Relaxed structures from a DFT study of an interstitial O2 molecule in amorphous In-Zn oxide (In:Zn = 1:2)

They can include metastable forms and reference structures, such as a clean host or a free molecule. Learned potentials proposed many of the starting structures, and made any amorphous part.

A periodic cell (In24O86Zn48, net moment 2 μB), relaxed in r2SCAN:
158
Lattice="12.4829 0 0 0 12.4829 0 0 0 12.4829" pbc="T T T"
Zn 2.461 0.046 0.032
O 12.281 11.889 0.24
In 4.894 7.962 0.272
O 11.59 2.943 0.643
O 8.073 3.743 0.603
O 2.318 4.569 0.607
In 8.424 9.011 0.613
O 8.963 6.824 0.71
O 11.373 8.509 0.822
O 7.474 11.159 0.823
Zn 5.566 11.473 0.78
O 9.449 0.917 0.945
Zn 11.462 0.998 0.904
O 2.841 7.797 0.914
O 2.166 1.662 1.023
O 2.286 10.821 1.048
O 5.022 2.815 1.113
O 5.713 6.059 1.071
Zn 9.696 2.946 1.283
Zn 4.218 4.611 1.382
O 11.36 5.725 1.353
In 0.444 4.432 1.552
O 5.126 9.68 1.661
Zn 6.773 3.104 1.967
Zn 3.741 1.696 2.159
In 0.558 11.371 2.209
Zn 12.299 7.749 2.287
In 8.3 12.207 2.433
O 4.719 12.472 2.409
In 9.596 6.034 2.634
O 12.23 0.762 2.745
O 8.424 8.973 2.681
Zn 2.8 7.303 2.798
In 3.557 10.685 2.775
O 1.067 6.408 2.872
O 9.714 3.892 3
O 7.428 1.526 3.098
O 3.759 5.599 3.088
Zn 5.779 6.075 3.105
Zn 6.556 9.452 3.05
O 12.398 9.646 3.226
O 9.994 11.391 3.208
O 6.233 4.242 3.436
Zn 1.186 1.766 3.511
O 0.588 3.739 3.491
O 10.879 7.358 3.723
In 10.239 9.411 3.716
O 2.028 11.816 3.668
O 3.015 2.445 3.83
Zn 5.817 0.586 3.931
O 5.744 7.853 3.92
O 2.977 8.938 3.892
O 6.788 11.269 3.908
Zn 8.705 2.587 4.134
Zn 11.004 0.191 4.16
Zn 11.273 3.558 4.19
O 8.389 6.183 4.312
In 2.602 4.467 4.376
Zn 0.132 6.016 4.508
Zn 1.166 9.201 4.679
O 10.457 1.934 4.855
Zn 7.146 7.342 5.18
Zn 4.368 8.438 5.243
In 5.909 3.736 5.395
O 5.302 1.617 5.491
O 10.988 5.026 5.52
Zn 1.359 12.092 5.472
O 1.023 1.645 5.602
O 0.462 7.653 5.662
O 7.915 3.133 5.819
Zn 11.013 7.415 5.838
Zn 6.735 10.786 5.751
O 11.822 12.056 5.823
O 1.334 5.101 5.93
O 10.439 9.324 5.853
O 9.134 11.711 5.929
In 3.087 1.921 6.005
O 3.897 3.95 6.068
In 8.826 5.141 6.104
O 7.231 8.981 6.223
O 6.638 5.648 6.267
O 1.256 10.261 6.319
O 3.76 7.04 6.405
O 4.764 9.934 6.533
O 3.218 12.36 6.502
In 11.597 1.496 6.664
Zn 11.808 10.398 6.833
Zn 5.071 0.188 6.949
Zn 7.921 1.492 6.917
Zn 12.195 4.773 7.049
Zn 8.948 8.792 7.048
In 1.795 6.883 7.089
O 9.62 6.956 7.101
O 9.437 11.375 7.054
O 6.938 12.241 7.065
Zn 5.253 6.319 7.38
In 2.958 10.402 7.464
O 9.754 1.385 7.653
O 11.899 3.168 7.97
Zn 3.312 4.252 7.961
Zn 6.118 9.429 7.965
O 2.631 2.42 8.148
O 8.868 4.686 8.2
O 12.285 6.385 8.344
O 2.103 8.526 8.531
O 5.227 4.594 8.646
Zn 9.365 2.971 8.735
O 5.038 0.934 8.795
O 7.454 2.111 8.785
O 2.493 5.75 8.833
O 5.528 7.683 8.811
O 8.243 9.124 8.823
O 11.71 10.168 8.801
O 12.148 0.518 8.932
Zn 5.648 2.733 8.966
In 9.981 6.32 9.105
In 0.834 2.258 9.212
Zn 7.173 5.005 9.167
O 2.772 11.348 9.294
In 6.946 0.022 9.39
Zn 10.288 0.718 9.461
O 5.938 10.674 9.46
Zn 3.339 0.973 9.586
In 0.216 8.342 9.604
In 3.608 7.51 9.669
Zn 0.675 5.391 9.883
In 9.794 9.969 9.856
Zn 7.095 8.076 10.041
In 0.764 11.558 9.987
O 8.963 11.948 10.005
O 8.077 6.393 10.226
O 10.673 8.017 10.254
Zn 4.341 10.823 10.491
O 9.825 2.381 10.563
O 1.754 0.864 10.743
O 0.766 3.637 10.744
Zn 4.684 4.545 10.747
O 10.886 5.276 10.7
O 3.959 2.749 10.853
O 6.64 4.168 10.905
O 0.675 9.806 11.123
O 0.775 6.901 11.17
O 3.812 9.057 11.159
Zn 7.956 2.667 11.345
Zn 11.256 3.494 11.286
O 4.069 6.262 11.294
O 6.971 0.979 11.404
Zn 2.248 2.857 11.948
O 9.649 10.246 11.934
O 4.375 12.23 11.914
Zn 5.191 1.644 11.955
O 6.821 8.239 11.957
Zn 8.607 12.23 11.995
In 11.026 6.838 12.092
In 7.437 5.701 12.241
Zn 2.278 6.311 12.234
Zn 2.177 9.32 12.289
Zn 11.565 10.152 12.409

A periodic cell (In24O86Zn48, net moment 2 μB), relaxed in HSE06:
158
Lattice="12.4829 0 0 0 12.4829 0 0 0 12.4829" pbc="T T T"
Zn 2.463 0.036 0.006
In 4.894 7.964 0.254
O 12.257 11.87 0.302
O 11.595 2.951 0.647
O 8.066 3.739 0.606
O 2.289 4.575 0.604
In 8.415 9.006 0.61
O 8.944 6.821 0.726
O 11.404 8.491 0.782
O 7.476 11.173 0.839
Zn 5.562 11.468 0.794
Zn 11.46 1.001 0.931
O 2.857 7.804 0.898
O 9.447 0.92 0.958
O 2.179 1.653 0.987
O 5.704 6.058 1.049
O 2.285 10.821 1.046
O 5.012 2.808 1.122
Zn 9.701 2.961 1.286
O 11.332 5.714 1.347
Zn 4.199 4.599 1.381
In 0.428 4.456 1.56
O 5.121 9.671 1.66
Zn 6.761 3.102 1.976
Zn 3.719 1.68 2.157
In 0.572 11.378 2.218
Zn 12.272 7.776 2.295
In 8.3 12.213 2.437
O 4.702 12.46 2.42
In 9.593 6.045 2.643
O 8.435 8.997 2.665
O 12.248 0.762 2.764
O 1.046 6.429 2.845
Zn 2.785 7.299 2.774
In 3.55 10.669 2.759
O 9.703 3.906 3.003
Zn 6.56 9.454 3.044
O 7.435 1.524 3.105
O 3.738 5.591 3.082
Zn 5.756 6.077 3.083
O 12.373 9.668 3.226
O 9.953 11.411 3.274
O 6.226 4.252 3.444
Zn 1.153 1.808 3.549
O 0.577 3.774 3.493
O 10.858 7.384 3.71
In 10.226 9.432 3.73
O 2.03 11.763 3.679
O 3 2.452 3.829
Zn 5.821 0.577 3.93
O 5.753 7.847 3.917
O 2.975 8.928 3.877
O 6.778 11.264 3.915
Zn 8.709 2.593 4.142
Zn 11.02 0.201 4.171
Zn 11.255 3.588 4.198
O 8.413 6.19 4.334
In 2.619 4.461 4.385
Zn 0.167 6.027 4.505
Zn 1.165 9.206 4.666
O 10.47 1.949 4.861
Zn 7.139 7.332 5.183
Zn 4.358 8.424 5.229
In 5.916 3.739 5.393
O 5.301 1.628 5.483
O 10.991 5.056 5.521
Zn 1.363 12.094 5.474
O 1.034 1.64 5.61
O 0.461 7.654 5.662
O 7.915 3.148 5.822
Zn 10.999 7.407 5.816
Zn 6.706 10.776 5.755
O 11.826 12.064 5.845
O 1.355 5.113 5.915
O 10.428 9.321 5.854
In 3.093 1.917 5.995
O 9.163 11.702 5.987
O 3.906 3.937 6.06
In 8.823 5.15 6.119
O 7.226 8.975 6.236
O 6.635 5.643 6.271
O 1.267 10.26 6.315
O 3.751 7.042 6.41
O 4.759 9.922 6.524
O 3.235 12.368 6.499
In 11.595 1.499 6.664
Zn 11.818 10.381 6.825
Zn 7.921 1.505 6.929
Zn 5.083 0.228 6.966
Zn 12.205 4.783 7.04
In 1.792 6.887 7.09
O 9.631 6.945 7.119
Zn 8.938 8.765 7.057
O 9.414 11.372 7.101
O 6.941 12.246 7.058
Zn 5.241 6.31 7.381
In 2.969 10.407 7.435
O 9.762 1.408 7.655
O 11.948 3.157 7.937
Zn 3.321 4.237 7.958
Zn 6.109 9.412 7.965
O 2.637 2.406 8.14
O 8.869 4.696 8.208
O 12.299 6.379 8.341
O 2.096 8.517 8.532
O 5.233 4.584 8.647
Zn 9.346 2.976 8.746
O 5.053 0.925 8.818
O 7.456 2.104 8.794
O 2.509 5.75 8.815
O 5.522 7.674 8.818
O 8.265 9.104 8.844
O 11.71 10.155 8.802
O 12.151 0.513 8.93
Zn 5.656 2.724 9.041
In 9.977 6.323 9.119
In 0.843 2.24 9.196
Zn 7.175 5.01 9.177
O 2.782 11.328 9.26
In 6.959 0.014 9.388
O 5.954 10.676 9.443
Zn 10.286 0.724 9.456
Zn 3.339 0.964 9.566
In 0.219 8.337 9.611
In 3.602 7.514 9.659
Zn 0.693 5.391 9.872
In 9.801 9.96 9.862
In 0.78 11.538 9.923
O 8.973 11.94 10.011
Zn 7.097 8.07 10.051
O 10.685 8.01 10.25
O 8.078 6.386 10.254
Zn 4.357 10.819 10.474
O 9.833 2.386 10.563
O 1.752 0.829 10.71
O 0.768 3.621 10.713
Zn 4.689 4.565 10.734
O 10.88 5.283 10.705
O 3.97 2.76 10.844
O 6.642 4.163 10.906
O 3.816 9.055 11.144
O 0.679 9.829 11.101
O 0.783 6.899 11.153
Zn 11.269 3.498 11.283
O 4.06 6.274 11.278
O 6.97 0.977 11.394
Zn 7.962 2.658 11.354
Zn 2.247 2.865 11.936
O 9.639 10.219 11.93
O 4.384 12.219 11.907
Zn 5.182 1.637 11.956
O 6.812 8.267 11.964
Zn 8.599 12.23 12.001
In 11.022 6.831 12.091
Zn 2.282 6.319 12.23
In 7.441 5.681 12.253
Zn 2.185 9.333 12.273
Zn 11.562 10.15 12.395

A periodic cell (In24O86Zn48, charge -1, net moment 1 μB), relaxed in r2SCAN:
158
Lattice="12.4829 0 0 0 12.4829 0 0 0 12.4829" pbc="T T T"
Zn 11.518 10.203 0.011
O 12.335 11.949 0.077
Zn 2.646 0.138 0.213
In 4.891 8.002 0.302
O 11.664 3.032 0.602
O 8.106 3.813 0.598
O 2.285 4.609 0.569
In 8.383 9.099 0.684
O 9.564 1.071 0.78
Zn 11.594 1.083 0.82
O 8.935 6.908 0.77
Zn 5.605 11.534 0.817
O 11.364 8.552 0.877
O 7.525 11.292 0.885
O 2.835 7.808 0.958
O 2.183 1.75 1.131
O 5.051 2.941 1.057
O 5.719 6.098 1.092
O 2.36 10.88 1.134
Zn 9.791 3.114 1.22
Zn 4.181 4.703 1.307
O 11.316 5.768 1.411
In 0.459 4.546 1.585
O 5.13 9.719 1.625
Zn 6.784 3.178 1.944
Zn 3.834 1.866 2.179
In 0.617 11.362 2.235
O 4.746 0.143 2.305
In 8.576 12.431 2.285
Zn 12.246 7.864 2.407
O 12.302 0.775 2.657
In 9.576 6.119 2.684
O 8.32 9.098 2.754
O 10.288 11.373 2.756
O 1.011 6.479 2.926
Zn 2.773 7.361 2.856
O 7.413 1.55 2.997
O 9.712 3.955 2.983
In 3.73 10.795 2.99
O 3.699 5.61 3.064
Zn 5.716 6.04 3.133
Zn 6.442 9.406 3.11
O 12.426 9.696 3.317
Zn 1.28 1.769 3.41
O 0.634 3.746 3.481
O 6.212 4.222 3.476
O 2.074 11.889 3.704
O 10.773 7.516 3.783
In 10.136 9.585 3.805
Zn 5.84 0.53 3.901
O 3.07 2.474 3.876
Zn 11.006 0.185 4.026
O 5.66 7.79 3.973
O 2.971 8.978 3.963
Zn 8.691 2.637 4.073
Zn 11.299 3.593 4.127
O 5.72 10.975 4.143
O 8.354 6.166 4.346
In 2.632 4.481 4.428
Zn 0.131 6.038 4.577
O 10.479 1.947 4.712
O 8.472 12.35 4.685
Zn 1.176 9.242 4.768
O 8.504 11.054 4.995
Zn 7.063 7.263 5.223
Zn 4.325 8.467 5.347
In 5.949 3.667 5.439
O 5.359 1.559 5.502
O 11 5.029 5.492
Zn 1.317 12.091 5.478
O 1.024 1.614 5.572
O 0.432 7.679 5.718
O 11.706 12.048 5.732
O 7.976 3.077 5.808
Zn 6.571 10.645 5.83
Zn 10.975 7.529 5.857
O 10.343 9.426 5.944
In 3.09 1.893 6.02
O 1.334 5.103 5.964
O 3.922 3.909 6.104
In 8.843 5.133 6.123
O 6.642 5.568 6.336
O 7.071 8.836 6.336
O 3.734 6.956 6.4
O 1.169 10.329 6.398
In 11.558 1.51 6.527
O 3.21 12.357 6.558
Zn 7.988 1.247 6.742
O 4.594 9.837 6.78
Zn 11.701 10.512 6.914
Zn 5.08 0.144 6.96
Zn 12.166 4.767 7.063
In 1.777 6.889 7.132
O 9.611 6.976 7.115
Zn 8.846 8.813 7.063
O 6.93 12.086 7.131
Zn 5.242 6.308 7.405
O 9.781 1.232 7.577
In 2.819 10.481 7.624
O 11.867 3.106 7.895
Zn 3.31 4.252 7.981
Zn 6.031 9.417 8.088
O 2.615 2.429 8.151
O 8.9 4.666 8.212
O 12.256 6.336 8.362
O 7.462 2.034 8.614
Zn 9.297 2.871 8.599
O 2.058 8.528 8.581
O 5.228 4.574 8.664
O 5.025 0.943 8.797
Zn 5.71 2.725 8.849
O 11.622 10.155 8.827
O 2.504 5.761 8.858
O 5.509 7.624 8.879
O 8.204 9.152 8.851
O 12.183 0.474 9.113
In 9.998 6.322 9.123
In 0.808 2.247 9.174
Zn 7.195 5.025 9.164
In 6.939 0.008 9.357
Zn 10.306 0.691 9.429
O 2.697 11.428 9.46
O 5.934 10.667 9.583
Zn 3.356 1.056 9.657
In 3.587 7.526 9.712
In 0.188 8.421 9.656
Zn 0.703 5.423 9.886
In 9.768 9.971 9.876
O 8.951 11.956 9.982
Zn 7.092 8.1 10.078
O 8.076 6.422 10.225
O 10.656 8.024 10.296
In 0.761 11.713 10.412
O 9.821 2.407 10.472
Zn 4.309 10.861 10.549
O 0.73 3.662 10.674
Zn 4.711 4.559 10.732
O 10.789 5.309 10.789
O 1.816 1.036 10.881
O 3.953 2.792 10.876
O 6.675 4.194 10.901
Zn 11.248 3.511 11.215
O 0.743 6.914 11.178
O 3.789 9.074 11.194
O 0.67 9.789 11.219
Zn 8.018 2.725 11.341
O 4.07 6.267 11.328
O 7.007 1.048 11.36
Zn 5.243 1.722 11.928
Zn 2.203 2.867 11.944
O 4.435 12.299 11.924
Zn 8.6 12.284 11.928
O 6.827 8.275 11.989
O 9.622 10.284 11.959
In 11.006 6.885 12.142
In 7.449 5.758 12.245
Zn 2.263 6.37 12.233
Zn 2.197 9.372 12.386

A periodic cell (In24O86Zn48, charge -1, net moment 1 μB), relaxed in HSE06:
158
Lattice="12.4829 0 0 0 12.4829 0 0 0 12.4829" pbc="T T T"
O 12.338 11.932 0.12
Zn 2.668 0.132 0.221
In 4.886 7.99 0.28
O 11.666 3.032 0.603
O 8.094 3.794 0.613
O 2.268 4.612 0.57
In 8.37 9.083 0.667
O 9.562 1.068 0.754
Zn 11.592 1.079 0.847
O 8.913 6.896 0.784
O 11.368 8.536 0.844
O 7.513 11.288 0.849
Zn 5.588 11.509 0.818
O 2.847 7.803 0.939
O 2.183 1.742 1.119
O 5.055 2.917 1.084
O 5.709 6.084 1.075
O 2.358 10.873 1.133
Zn 9.801 3.132 1.223
Zn 4.172 4.68 1.308
O 11.29 5.745 1.395
In 0.45 4.56 1.582
O 5.116 9.699 1.614
Zn 6.786 3.147 1.975
Zn 3.807 1.849 2.188
In 0.637 11.384 2.24
In 8.568 12.421 2.216
O 4.728 0.126 2.302
Zn 12.226 7.894 2.402
O 12.296 0.766 2.687
In 9.573 6.118 2.686
O 8.306 9.133 2.728
Zn 2.767 7.348 2.832
O 10.227 11.409 2.802
O 0.99 6.504 2.889
O 9.696 3.959 2.988
In 3.721 10.769 2.981
O 7.453 1.47 3.055
O 3.686 5.592 3.064
Zn 5.702 6.021 3.119
Zn 6.418 9.386 3.101
O 12.4 9.729 3.297
Zn 1.232 1.805 3.464
O 0.632 3.786 3.476
O 6.216 4.205 3.491
O 10.747 7.544 3.748
O 2.081 11.844 3.715
In 10.112 9.595 3.784
Zn 5.802 0.502 3.904
O 3.053 2.474 3.884
O 2.96 8.96 3.949
O 5.658 7.768 3.971
Zn 10.984 0.198 4.072
Zn 8.724 2.615 4.106
Zn 11.293 3.655 4.131
O 5.673 10.949 4.136
In 2.656 4.469 4.441
O 8.375 6.177 4.359
Zn 0.179 6.056 4.567
O 10.536 2.005 4.737
Zn 1.164 9.252 4.747
O 8.412 11.202 4.902
O 8.772 12.448 5.012
Zn 7.057 7.259 5.222
Zn 4.31 8.468 5.343
In 5.967 3.654 5.447
O 5.351 1.552 5.499
O 11.007 5.087 5.492
Zn 1.329 12.093 5.485
O 1.044 1.624 5.576
O 0.422 7.684 5.712
O 7.984 3.09 5.819
Zn 10.949 7.53 5.819
Zn 6.572 10.657 5.81
O 11.738 12.075 5.765
O 1.359 5.12 5.945
O 10.307 9.441 5.9
In 3.098 1.89 6.023
O 3.941 3.892 6.101
In 8.838 5.146 6.131
O 6.639 5.566 6.332
O 7.065 8.85 6.322
O 3.721 6.96 6.403
O 1.17 10.319 6.391
In 11.579 1.534 6.531
O 3.201 12.366 6.577
Zn 8.032 1.206 6.756
O 4.564 9.831 6.789
Zn 11.692 10.497 6.89
Zn 5.074 0.151 6.979
Zn 12.177 4.785 7.048
In 1.771 6.9 7.127
O 9.612 6.982 7.123
Zn 8.835 8.807 7.058
O 6.91 12.063 7.146
Zn 5.231 6.303 7.396
O 9.822 1.269 7.601
In 2.801 10.481 7.622
O 11.938 3.11 7.872
Zn 3.316 4.245 7.978
Zn 6.015 9.416 8.075
O 2.621 2.423 8.156
O 8.904 4.682 8.212
O 12.261 6.337 8.355
O 7.468 2.009 8.602
Zn 9.273 2.883 8.608
O 2.046 8.519 8.584
O 5.241 4.56 8.661
O 5.037 0.936 8.814
O 2.511 5.766 8.838
O 11.586 10.111 8.795
Zn 5.73 2.712 8.875
O 5.501 7.62 8.875
O 8.21 9.134 8.855
In 9.997 6.333 9.127
O 12.194 0.474 9.176
In 0.821 2.238 9.175
Zn 7.202 5.037 9.174
Zn 10.309 0.703 9.44
In 6.94 12.476 9.352
O 2.693 11.417 9.454
O 5.943 10.659 9.582
Zn 3.365 1.063 9.656
In 3.583 7.526 9.697
In 0.181 8.426 9.653
Zn 0.71 5.429 9.875
In 9.764 9.957 9.865
O 8.957 11.943 9.964
Zn 7.085 8.091 10.076
O 8.079 6.419 10.249
O 10.662 8.016 10.297
In 0.789 11.726 10.44
O 9.822 2.421 10.471
Zn 4.313 10.854 10.534
O 0.732 3.658 10.656
Zn 4.723 4.565 10.717
O 10.791 5.318 10.781
O 1.834 1.034 10.881
O 3.964 2.801 10.885
O 6.686 4.192 10.902
Zn 11.259 3.521 11.211
O 0.75 6.92 11.163
O 3.786 9.064 11.18
O 0.666 9.805 11.2
O 7.006 1.048 11.342
O 4.065 6.27 11.306
Zn 8.025 2.715 11.352
Zn 5.242 1.716 11.934
Zn 2.203 2.864 11.943
O 9.608 10.256 11.943
O 4.442 12.29 11.916
Zn 8.584 12.273 11.894
O 6.815 8.278 11.991
In 11.006 6.875 12.136
Zn 2.268 6.368 12.219
In 7.449 5.736 12.257
Zn 2.201 9.372 12.375
Zn 11.507 10.194 12.469

A periodic cell (In24O86Zn48, charge -2), relaxed in r2SCAN:
158
Lattice="12.4829 0 0 0 12.4829 0 0 0 12.4829" pbc="T T T"
O 12.274 11.944 0.02
Zn 2.565 0.038 0.211
In 4.812 7.895 0.274
Zn 11.234 10.274 0.277
O 11.641 2.967 0.646
O 8.087 3.776 0.615
O 2.278 4.518 0.583
In 8.23 9.055 0.69
O 9.512 0.992 0.831
O 8.944 6.912 0.78
O 11.741 8.499 0.758
Zn 11.546 1.025 0.868
O 7.477 11.236 0.875
Zn 5.566 11.47 0.877
O 2.779 7.705 0.968
O 5.033 2.807 1.114
O 5.677 6.01 1.101
O 2.196 10.795 1.143
O 2.128 1.645 1.151
Zn 9.746 3.02 1.24
Zn 4.177 4.588 1.324
O 11.306 5.713 1.398
In 0.442 4.475 1.612
O 5.057 9.625 1.577
Zn 6.802 3.065 1.949
O 10.46 10.943 2.086
Zn 3.768 1.733 2.198
In 0.409 11.288 2.263
In 8.668 12.198 2.317
O 4.732 0.016 2.42
Zn 12.265 7.817 2.437
In 9.576 6.04 2.667
O 12.07 0.683 2.794
O 8.206 9.091 2.768
Zn 2.768 7.24 2.885
In 3.526 10.713 2.897
O 7.49 1.422 3.027
O 9.708 3.878 3.003
O 0.987 6.368 2.957
Zn 6.317 9.154 3.039
O 3.665 5.472 3.075
Zn 5.691 5.908 3.149
O 12.409 9.617 3.422
Zn 1.21 1.584 3.515
O 0.619 3.605 3.482
O 6.236 4.109 3.487
O 10.717 7.51 3.719
In 10.121 9.611 3.708
O 1.932 11.899 3.662
Zn 5.818 0.74 3.897
O 3.053 2.328 3.911
O 2.921 8.888 3.945
O 5.615 7.614 4.006
Zn 8.677 2.561 4.109
Zn 11.29 3.503 4.149
Zn 10.805 0.106 4.222
O 5.249 10.338 4.234
O 8.352 6.137 4.332
O 9.062 11.557 4.306
In 2.567 4.328 4.412
Zn 0.119 5.97 4.608
Zn 1.184 9.165 4.813
O 5.966 11.456 4.839
O 10.434 1.933 4.86
Zn 7.131 7.345 5.191
Zn 4.39 8.655 5.374
In 5.938 3.707 5.482
O 11.01 4.981 5.483
Zn 1.338 12.044 5.521
O 5.391 1.603 5.603
Zn 7.754 10.932 5.637
O 1.063 1.598 5.658
O 0.388 7.616 5.731
O 7.967 3.107 5.831
Zn 10.929 7.547 5.757
O 11.752 12.038 5.818
O 10.283 9.442 5.88
O 1.345 5.065 5.971
In 3.196 1.803 6.083
O 3.9 3.911 6.086
In 8.855 5.123 6.112
O 7.232 9.067 6.13
O 6.662 5.627 6.337
O 3.747 7.106 6.413
O 1.156 10.257 6.425
O 3.197 12.259 6.504
In 11.61 1.493 6.62
Zn 5.19 12.127 6.722
Zn 7.999 1.423 6.892
O 4.611 9.951 6.938
Zn 11.674 10.45 6.896
Zn 12.169 4.75 7.071
In 1.795 6.874 7.105
O 9.649 6.94 7.092
Zn 8.876 8.723 7.08
O 7.221 12.12 7.125
Zn 5.235 6.355 7.363
O 9.816 1.271 7.67
In 2.769 10.445 7.693
O 11.908 3.112 7.967
Zn 3.312 4.234 7.95
Zn 6.165 9.522 8.003
O 2.668 2.39 8.178
O 8.927 4.643 8.2
O 12.246 6.286 8.375
O 5.049 0.803 8.63
O 5.254 4.503 8.618
O 2.035 8.489 8.578
O 7.467 2.116 8.742
Zn 5.614 2.612 8.706
Zn 9.402 2.904 8.701
O 2.519 5.738 8.819
O 5.509 7.665 8.825
O 8.154 9.124 8.812
O 11.544 10.089 8.783
O 12.202 0.453 9.127
In 10.015 6.276 9.131
In 0.861 2.215 9.213
Zn 7.197 4.951 9.151
In 6.959 0.012 9.341
Zn 10.327 0.658 9.496
O 2.717 11.421 9.506
Zn 3.41 0.941 9.602
O 5.996 10.659 9.636
In 3.594 7.516 9.684
In 0.168 8.402 9.651
Zn 0.731 5.377 9.857
In 9.734 9.918 9.869
Zn 7.048 8.042 10.041
O 8.963 11.93 10.037
O 8.074 6.392 10.178
O 10.645 7.975 10.277
In 0.737 11.695 10.471
O 9.832 2.375 10.552
Zn 4.339 10.789 10.57
O 0.743 3.64 10.703
Zn 4.723 4.496 10.695
O 10.758 5.274 10.83
O 1.851 1.015 10.876
O 3.978 2.725 10.868
O 6.671 4.221 10.932
O 0.77 6.859 11.138
O 0.697 9.767 11.137
O 3.744 9.022 11.206
Zn 7.967 2.718 11.317
Zn 11.268 3.499 11.271
O 4.048 6.207 11.281
O 6.976 1.026 11.366
Zn 5.209 1.639 11.949
O 9.498 10.098 11.922
Zn 2.22 2.786 11.959
O 6.763 8.12 11.971
O 4.392 12.226 11.987
Zn 8.517 12.283 11.953
In 11.058 6.881 12.138
In 7.446 5.759 12.243
Zn 2.249 6.266 12.214
Zn 2.054 9.242 12.397

A periodic cell (In24O86Zn48, charge -2), relaxed in HSE06:
158
Lattice="12.4829 0 0 0 12.4829 0 0 0 12.4829" pbc="T T T"
O 12.289 11.928 0.057
Zn 2.591 0.035 0.214
In 4.813 7.896 0.262
Zn 11.204 10.278 0.309
O 11.638 2.966 0.648
O 8.079 3.775 0.616
O 2.252 4.526 0.58
O 11.738 8.495 0.738
In 8.223 9.044 0.686
O 9.512 0.987 0.844
O 8.925 6.899 0.796
Zn 11.542 1.018 0.891
O 7.479 11.243 0.877
Zn 5.563 11.456 0.89
O 2.794 7.71 0.956
O 2.144 1.645 1.128
O 5.022 2.805 1.123
O 5.665 6.009 1.09
Zn 9.742 3.023 1.242
O 2.214 10.797 1.154
Zn 4.156 4.583 1.324
O 11.295 5.708 1.387
In 0.429 4.482 1.613
O 5.057 9.612 1.579
Zn 6.79 3.071 1.955
O 10.447 10.948 2.101
Zn 3.755 1.724 2.204
In 0.439 11.296 2.268
In 8.664 12.193 2.313
O 4.726 0.009 2.427
Zn 12.248 7.835 2.428
In 9.578 6.045 2.669
O 12.085 0.667 2.808
O 8.202 9.102 2.751
O 0.972 6.386 2.937
Zn 2.754 7.242 2.868
In 3.531 10.706 2.905
O 7.497 1.42 3.029
O 9.7 3.888 3
Zn 6.311 9.146 3.043
O 3.647 5.466 3.077
Zn 5.667 5.91 3.137
O 12.405 9.635 3.41
Zn 1.189 1.604 3.549
O 0.611 3.631 3.48
O 6.233 4.118 3.498
O 10.705 7.527 3.701
In 10.108 9.613 3.701
O 1.946 11.878 3.674
Zn 5.83 0.726 3.897
O 3.039 2.335 3.915
O 2.918 8.887 3.939
O 5.622 7.609 4.015
Zn 8.679 2.566 4.112
Zn 11.275 3.521 4.149
Zn 10.808 0.092 4.234
O 5.255 10.352 4.233
O 8.381 6.144 4.349
O 9.055 11.56 4.296
In 2.577 4.323 4.419
Zn 0.145 5.976 4.604
Zn 1.174 9.166 4.806
O 5.958 11.437 4.832
O 10.442 1.933 4.851
Zn 7.131 7.333 5.196
Zn 4.374 8.646 5.372
In 5.942 3.702 5.481
O 11.012 4.996 5.479
Zn 1.343 12.045 5.529
O 5.383 1.608 5.591
Zn 7.75 10.931 5.639
O 1.066 1.594 5.658
Zn 10.92 7.543 5.742
O 0.387 7.613 5.734
O 7.967 3.116 5.831
O 11.752 12.049 5.84
O 10.277 9.44 5.864
O 1.361 5.072 5.957
In 3.198 1.801 6.077
O 3.907 3.899 6.081
In 8.855 5.13 6.121
O 7.239 9.062 6.142
O 6.66 5.618 6.339
O 3.733 7.104 6.423
O 1.161 10.257 6.424
O 3.196 12.272 6.525
In 11.603 1.502 6.604
Zn 5.19 12.138 6.727
Zn 8.002 1.43 6.903
O 4.592 9.945 6.935
Zn 11.673 10.44 6.892
Zn 12.176 4.749 7.059
In 1.788 6.873 7.11
O 9.654 6.936 7.1
Zn 8.882 8.716 7.089
O 7.221 12.128 7.121
Zn 5.224 6.345 7.36
O 9.826 1.291 7.674
In 2.764 10.443 7.689
O 11.95 3.093 7.935
Zn 3.312 4.222 7.949
Zn 6.156 9.511 7.993
O 2.663 2.378 8.172
O 8.935 4.654 8.2
O 12.246 6.269 8.364
O 5.062 0.798 8.639
O 5.255 4.501 8.618
O 2.029 8.48 8.58
O 7.467 2.113 8.745
Zn 9.384 2.91 8.711
Zn 5.614 2.609 8.766
O 2.524 5.739 8.807
O 5.504 7.658 8.827
O 8.172 9.115 8.826
O 11.521 10.061 8.776
In 10.024 6.281 9.135
O 12.2 0.45 9.183
In 0.863 2.2 9.205
Zn 7.205 4.964 9.155
In 6.967 0.005 9.333
Zn 10.317 0.665 9.499
O 2.716 11.411 9.495
Zn 3.402 0.919 9.569
O 6.001 10.665 9.611
In 3.591 7.519 9.675
In 0.172 8.416 9.662
Zn 0.728 5.382 9.854
In 9.737 9.91 9.879
Zn 7.053 8.032 10.04
O 8.963 11.922 10.046
O 8.088 6.39 10.194
O 10.66 7.968 10.276
In 0.751 11.707 10.498
O 9.831 2.387 10.553
Zn 4.35 10.788 10.556
O 0.742 3.627 10.679
Zn 4.73 4.516 10.686
O 10.778 5.284 10.824
O 1.868 1.008 10.865
O 3.995 2.738 10.855
O 6.676 4.236 10.933
O 0.775 6.866 11.126
O 0.725 9.782 11.12
O 3.759 9.017 11.194
Zn 7.965 2.724 11.321
Zn 11.276 3.505 11.271
O 4.04 6.219 11.268
O 6.972 1.035 11.351
Zn 5.2 1.639 11.948
Zn 2.225 2.786 11.944
O 9.49 10.068 11.922
O 6.761 8.12 11.977
O 4.409 12.217 11.984
Zn 8.495 12.296 11.954
In 11.066 6.88 12.133
Zn 2.25 6.275 12.209
In 7.446 5.755 12.251
Zn 2.076 9.258 12.39
